Relaxed crystal structures

ScGa3O6 (P21/m), relaxed in r2SCAN:
{"group": "P2_1/m", "cell": {"a": 12.495, "b": 3.107, "c": 5.883, "beta": 102.92}, "sites": [["Sc", "2e", 0.0962, 0.25, 0.6979], ["Ga", "2e", 0.829, 0.25, 0.7764], ["Ga", "2e", 0.5884, 0.75, 0.6796], ["Ga", "2e", 0.3496, 0.75, 0.8064], ["O", "2e", 0.9038, 0.25, 0.081], ["O", "2e", 0.2533, 0.25, 0.2715], ["O", "2e", 0.0812, 0.75, 0.4355], ["O", "2e", 0.4166, 0.75, 0.1188], ["O", "2e", 0.7329, 0.75, 0.2399], ["O", "2e", 0.5738, 0.25, 0.4331]]}

Sc2Ga5RhO12 (P-1), relaxed in r2SCAN:
{"group": "P-1", "cell": {"a": 12.549, "b": 6.249, "c": 5.882, "alpha": 89.96, "beta": 102.52, "gamma": 89.94}, "sites": [["Sc", "2i", 0.0961, 0.1247, 0.6938], ["Sc", "2i", 0.0962, 0.6248, 0.6951], ["Ga", "2i", 0.8319, 0.1245, 0.7821], ["Ga", "2i", 0.8318, 0.627, 0.7819], ["Rh", "2i", 0.5879, 0.3739, 0.6657], ["Ga", "2i", 0.5913, 0.877, 0.6808], ["Ga", "2i", 0.3477, 0.3751, 0.8107], ["Ga", "2i", 0.3482, 0.8742, 0.8071], ["O", "2i", 0.9055, 0.1245, 0.0864], ["O", "2i", 0.9053, 0.6262, 0.0863], ["O", "2i", 0.2503, 0.124, 0.2683], ["O", "2i", 0.2464, 0.6241, 0.2594], ["O", "2i", 0.0801, 0.3746, 0.4337], ["O", "2i", 0.0804, 0.875, 0.4342], ["O", "2i", 0.4173, 0.3689, 0.1193], ["O", "2i", 0.4173, 0.8802, 0.1175], ["O", "2i", 0.7326, 0.375, 0.2423], ["O", "2i", 0.733, 0.8754, 0.2396], ["O", "2i", 0.5745, 0.1198, 0.434], ["O", "2i", 0.5775, 0.6305, 0.4357]]}

Sc2Ga5IrO12 (P-1), relaxed in r2SCAN:
{"group": "P-1", "cell": {"a": 12.579, "b": 6.272, "c": 5.876, "alpha": 89.99, "beta": 102.28, "gamma": 89.9}, "sites": [["Sc", "2i", 0.0957, 0.1246, 0.6922], ["Sc", "2i", 0.0961, 0.6248, 0.694], ["Ga", "2i", 0.8328, 0.1245, 0.7842], ["Ga", "2i", 0.8328, 0.628, 0.7841], ["Ir", "2i", 0.589, 0.3732, 0.6674], ["Ga", "2i", 0.5925, 0.8772, 0.6818], ["Ga", "2i", 0.3461, 0.3747, 0.8088], ["Ga", "2i", 0.347, 0.8748, 0.8052], ["O", "2i", 0.906, 0.1243, 0.0882], ["O", "2i", 0.9057, 0.6264, 0.0883], ["O", "2i", 0.249, 0.1235, 0.2671], ["O", "2i", 0.2444, 0.6234, 0.2552], ["O", "2i", 0.0796, 0.3746, 0.4328], ["O", "2i", 0.0801, 0.8747, 0.4336], ["O", "2i", 0.415, 0.3671, 0.1175], ["O", "2i", 0.4154, 0.8828, 0.1155], ["O", "2i", 0.7328, 0.3747, 0.2441], ["O", "2i", 0.7339, 0.8752, 0.2418], ["O", "2i", 0.5746, 0.1182, 0.4348], ["O", "2i", 0.5776, 0.6318, 0.4371]]}

Sc2Ga4O9 (C2/m), relaxed in r2SCAN:
{"group": "C2/m", "cell": {"a": 37.814, "b": 3.13, "c": 5.909, "beta": 102.93}, "sites": [["Ga", "4i", 0.0285, 0, 0.7893], ["Ga", "4i", 0.5502, 0, 0.3018], ["Ga", "4i", 0.6952, 0, 0.7841], ["Ga", "4i", 0.6334, 0, 0.1985], ["Sc", "4i", 0.2175, 0, 0.308], ["Sc", "4i", 0.1115, 0, 0.6761], ["O", "4i", 0.0514, 0, 0.1016], ["O", "4i", 0.5018, 0, 0.7465], ["O", "4i", 0.0541, 0, 0.5516], ["O", "4i", 0.7185, 0, 0.0901], ["O", "4i", 0.6103, 0, 0.8927], ["O", "4i", 0.1682, 0, 0.7359], ["O", "4i", 0.1607, 0, 0.2464], ["O", "4i", 0.7237, 0, 0.5666], ["O", "4i", 0.6049, 0, 0.416]]}

Sc2Ga4O9 (P63/mcm), relaxed in r2SCAN:
{"group": "P6_3/mcm", "cell": {"a": 5.606, "c": 11.816}, "sites": [["Sc", "4d", "1/3", "2/3", 0], ["Ga", "2b", 0, 0, 0], ["Ga", "6g", 0.3292, 0, 0.25], ["O", "2a", 0, 0, 0.25], ["O", "4c", "1/3", "2/3", 0.25], ["O", "12k", 0.3198, 0, 0.0831]]}

Sc2Ga4O9 (P-3c1), relaxed in r2SCAN:
{"group": "P-3c1", "cell": {"a": 5.619, "c": 11.628}, "sites": [["Sc", "4d", "1/3", "2/3", 0.021], ["Ga", "2b", 0, 0, 0], ["Ga", "6f", 0.3287, 0, 0.25], ["O", "2a", 0, 0, 0.25], ["O", "4d", "1/3", "2/3", 0.2251], ["O", "12g", 0.3349, 0.0304, 0.0831]]}
